Relaxed structures: Pm-3m CsPbCl3(100) on I-4 ZnGa2Se4(100)

2 cells of CsPbCl3(100) on 1 of ZnGa2Se4(100), with [010] along [010]; the film is strained by −1.6% and −3.3% in the plane and +1.1% along its normal. The learned potential PET-MAD placed the film on the substrate, for up to three pairs of terminations. DFT then relaxed up to 6 Å on each side of the interface, with the rest of the substrate held and the rest of the film rigid, and the same atoms of each slab alone.

The interface (24 Cl, 8 Cs, 14 Ga, 8 Pb, 28 Se and 7 Zn atoms), relaxed in r2SCAN+rVV10:
89
Lattice="5.5327 0 0 0 10.8763 0 0 0 56" pbc="T T F"
Se 1.448 1.269 7.034
Se 4.108 4.161 7.136
Ga 2.735 2.649 8.382
Zn 0.331 0.429 8.871
Ga 5.198 5.013 8.962
Se 4.11 6.917 9.901
Se 1.465 9.426 9.947
Se 4.124 1.496 10.103
Se 1.405 3.945 10.092
Zn 2.758 5.484 11.414
Ga 0.014 8.172 11.415
Ga 2.786 10.86 11.398
Se 1.337 1.426 12.713
Se 4.229 4.01 12.741
Se 1.437 6.887 12.886
Se 4.061 9.427 12.852
Zn 0 0 14.181
Ga 2.766 2.719 14.181
Ga 0 5.438 14.181
Se 4.096 6.887 15.476
Se 1.472 9.427 15.51
Se 1.295 3.989 15.618
Se 4.204 1.449 15.652
Ga 2.766 0 16.947
Zn 2.766 5.438 16.947
Ga 0 8.157 16.947
Se 1.329 1.449 18.242
Se 4.238 3.989 18.276
Se 1.437 6.887 18.419
Se 4.061 9.427 18.384
Zn 0 0 19.714
Ga 2.766 2.719 19.714
Ga 0 5.438 19.714
Se 4.101 6.913 20.989
Se 1.462 9.42 21.046
Se 4.191 1.423 21.183
Se 1.301 4.01 21.153
Zn 2.766 5.511 22.458
Ga 5.517 8.17 22.485
Ga 2.739 10.857 22.496
Se 4.142 3.949 23.747
Se 1.422 1.503 23.799
Se 4.057 9.413 23.947
Se 1.41 6.91 24.001
Ga 0.317 4.994 24.923
Zn 5.219 0.402 25.003
Ga 2.857 2.699 25.479
Se 1.469 4.178 26.726
Se 4.05 1.232 26.823
Cl 4.402 9.133 29.029
Cl 4.242 4.595 29.065
Cs 1.269 1.38 29.433
Cs 1.529 6.847 29.659
Cl 4.061 1.394 31.456
Pb 4.197 4.138 31.823
Pb 4.234 9.53 31.811
Cl 1.426 4.019 31.981
Cl 1.455 9.637 32.019
Cl 4.19 6.835 32.307
Cs 1.457 1.401 34.732
Cl 4.223 4.12 34.732
Cs 1.457 6.839 34.732
Cl 4.223 9.558 34.732
Cl 4.223 1.401 37.574
Cl 1.457 4.12 37.574
Pb 4.223 4.12 37.574
Cl 4.223 6.839 37.574
Cl 1.457 9.558 37.574
Pb 4.223 9.558 37.574
Cs 1.457 1.401 40.417
Cl 4.223 4.12 40.417
Cs 1.457 6.839 40.417
Cl 4.223 9.558 40.417
Cl 4.223 1.401 43.259
Cl 1.457 4.12 43.259
Pb 4.223 4.12 43.259
Cl 4.223 6.839 43.259
Cl 1.457 9.558 43.259
Pb 4.223 9.558 43.259
Cs 1.457 1.394 46.035
Cs 1.457 6.832 46.035
Cl 4.221 4.113 46.142
Cl 4.221 9.551 46.142
Cl 4.221 1.395 48.359
Cl 1.452 4.109 48.431
Cl 4.221 6.833 48.359
Cl 1.452 9.547 48.431
Pb 4.213 4.114 48.866
Pb 4.213 9.552 48.866

The strained slab of Pm-3m CsPbCl3(100) alone (24 Cl, 8 Cs and 8 Pb atoms), relaxed in r2SCAN+rVV10:
40
Lattice="5.5327 0 0 0 10.8763 0 0 0 33.6" pbc="T T F"
Cl 4.215 4.466 6.882
Cl 4.23 9.22 6.883
Cs 1.431 1.405 7.145
Cs 1.463 6.842 7.451
Cl 4.2 1.404 9.12
Pb 4.217 4.12 9.65
Pb 4.223 9.564 9.651
Cl 1.451 3.962 9.765
Cl 1.457 9.711 9.769
Cl 4.202 6.843 10.056
Cs 1.46 1.4 12.603
Cl 4.226 4.119 12.603
Cs 1.46 6.838 12.603
Cl 4.226 9.557 12.603
Cl 4.226 1.4 15.445
Cl 1.46 4.119 15.445
Pb 4.226 4.119 15.445
Cl 4.226 6.838 15.445
Cl 1.46 9.557 15.445
Pb 4.226 9.557 15.445
Cs 1.46 1.4 18.288
Cl 4.226 4.119 18.288
Cs 1.46 6.838 18.288
Cl 4.226 9.557 18.288
Cl 4.226 1.4 21.13
Cl 1.46 4.119 21.13
Pb 4.226 4.119 21.13
Cl 4.226 6.838 21.13
Cl 1.46 9.557 21.13
Pb 4.226 9.557 21.13
Cs 1.46 1.394 23.907
Cs 1.46 6.832 23.907
Cl 4.223 4.112 24.013
Cl 4.223 9.55 24.013
Cl 4.223 1.395 26.23
Cl 4.223 6.833 26.23
Cl 1.455 4.109 26.302
Cl 1.455 9.547 26.302
Pb 4.216 4.113 26.738
Pb 4.216 9.551 26.738

The interface (24 Cl, 8 Cs, 14 Ga, 8 Pb, 28 Se and 7 Zn atoms), relaxed in r2SCAN+rVV10:
89
Lattice="5.5327 0 0 0 10.8763 0 0 0 56" pbc="T T F"
Se 1.448 1.269 6.963
Se 4.108 4.161 7.065
Ga 2.735 2.649 8.312
Zn 0.331 0.429 8.801
Ga 5.198 5.013 8.892
Se 4.11 6.917 9.831
Se 1.465 9.426 9.877
Se 4.124 1.496 10.032
Se 1.405 3.945 10.022
Zn 2.758 5.484 11.344
Ga 0.014 8.172 11.345
Ga 2.786 10.86 11.327
Se 1.337 1.426 12.643
Se 4.229 4.01 12.67
Se 1.437 6.887 12.816
Se 4.061 9.427 12.781
Zn 0 0 14.111
Ga 2.766 2.719 14.111
Ga 0 5.438 14.111
Se 4.096 6.887 15.406
Se 1.472 9.427 15.44
Se 1.295 3.989 15.548
Se 4.204 1.449 15.582
Ga 2.766 0 16.877
Zn 2.766 5.438 16.877
Ga 0 8.157 16.877
Se 1.329 1.449 18.172
Se 4.238 3.989 18.206
Se 1.437 6.887 18.349
Se 4.061 9.427 18.314
Zn 0 0 19.643
Ga 2.766 2.719 19.643
Ga 0 5.438 19.643
Se 4.095 6.898 20.929
Se 1.462 9.408 20.963
Se 4.192 1.424 21.113
Se 1.302 4.01 21.084
Zn 2.774 5.489 22.41
Ga 5.521 8.159 22.408
Ga 2.745 10.84 22.408
Se 1.406 1.506 23.676
Se 4.131 3.94 23.738
Se 1.411 6.915 23.933
Se 4.067 9.414 23.869
Zn 5.229 0.427 24.909
Ga 0.325 5.007 24.878
Ga 2.782 2.63 25.415
Se 3.978 1.127 26.736
Se 1.489 4.176 26.674
Cl 4.854 5.877 28.884
Pb 5.043 3.026 29.239
Pb 4.962 8.649 29.204
Cl 2.213 8.669 29.596
Cl 2.295 2.932 29.742
Cl 5.048 0.404 30.213
Cl 5.046 3.544 31.946
Cs 2.258 5.83 31.851
Cl 4.994 8.159 31.851
Cs 2.276 0.385 32.204
Cl 5.03 0.409 34.754
Cl 2.264 3.128 34.754
Pb 5.03 3.128 34.754
Cl 5.03 5.847 34.754
Cl 2.264 8.566 34.754
Pb 5.03 8.566 34.754
Cs 2.264 0.409 37.596
Cl 5.03 3.128 37.596
Cs 2.264 5.847 37.596
Cl 5.03 8.566 37.596
Cl 5.03 0.409 40.438
Cl 2.264 3.128 40.438
Pb 5.03 3.128 40.438
Cl 5.03 5.847 40.438
Cl 2.264 8.566 40.438
Pb 5.03 8.566 40.438
Cs 2.264 0.409 43.28
Cl 5.03 3.128 43.28
Cs 2.264 5.847 43.28
Cl 5.03 8.566 43.28
Cl 2.257 3.114 46.05
Cl 2.257 8.553 46.05
Cl 4.992 0.409 46.052
Cl 4.992 5.848 46.052
Pb 5.026 3.133 46.21
Pb 5.026 8.571 46.21
Cs 2.254 0.41 48.481
Cs 2.254 5.848 48.481
Cl 5.002 3.123 49.006
Cl 5.002 8.561 49.006

The strained slab of Pm-3m CsPbCl3(100) alone (24 Cl, 8 Cs and 8 Pb atoms), relaxed in r2SCAN+rVV10:
40
Lattice="5.5327 0 0 0 10.8763 0 0 0 33.6" pbc="T T F"
Pb 5.017 3.076 6.913
Pb 5.019 8.616 6.917
Cl 5.008 5.845 6.965
Cl 2.253 3.033 7.33
Cl 2.255 8.663 7.335
Cl 5.019 0.407 7.726
Cl 5.021 3.389 9.593
Cs 2.259 5.845 9.575
Cl 5.024 8.297 9.594
Cs 2.253 0.416 9.824
Cl 5.02 0.408 12.466
Cl 2.253 3.127 12.466
Pb 5.02 3.127 12.466
Cl 5.02 5.846 12.466
Cl 2.253 8.566 12.466
Pb 5.02 8.566 12.466
Cs 2.253 0.408 15.308
Cl 5.02 3.127 15.308
Cs 2.253 5.846 15.308
Cl 5.02 8.566 15.308
Cl 5.02 0.408 18.15
Cl 2.253 3.127 18.15
Pb 5.02 3.127 18.15
Cl 5.02 5.846 18.15
Cl 2.253 8.566 18.15
Pb 5.02 8.566 18.15
Cs 2.253 0.408 20.992
Cl 5.02 3.127 20.992
Cs 2.253 5.846 20.992
Cl 5.02 8.566 20.992
Cl 4.982 0.409 23.764
Cl 2.247 3.114 23.762
Cl 4.982 5.847 23.764
Cl 2.247 8.552 23.762
Pb 5.016 3.133 23.922
Pb 5.016 8.571 23.922
Cs 2.244 0.409 26.193
Cs 2.244 5.848 26.193
Cl 4.991 3.123 26.718
Cl 4.991 8.561 26.718
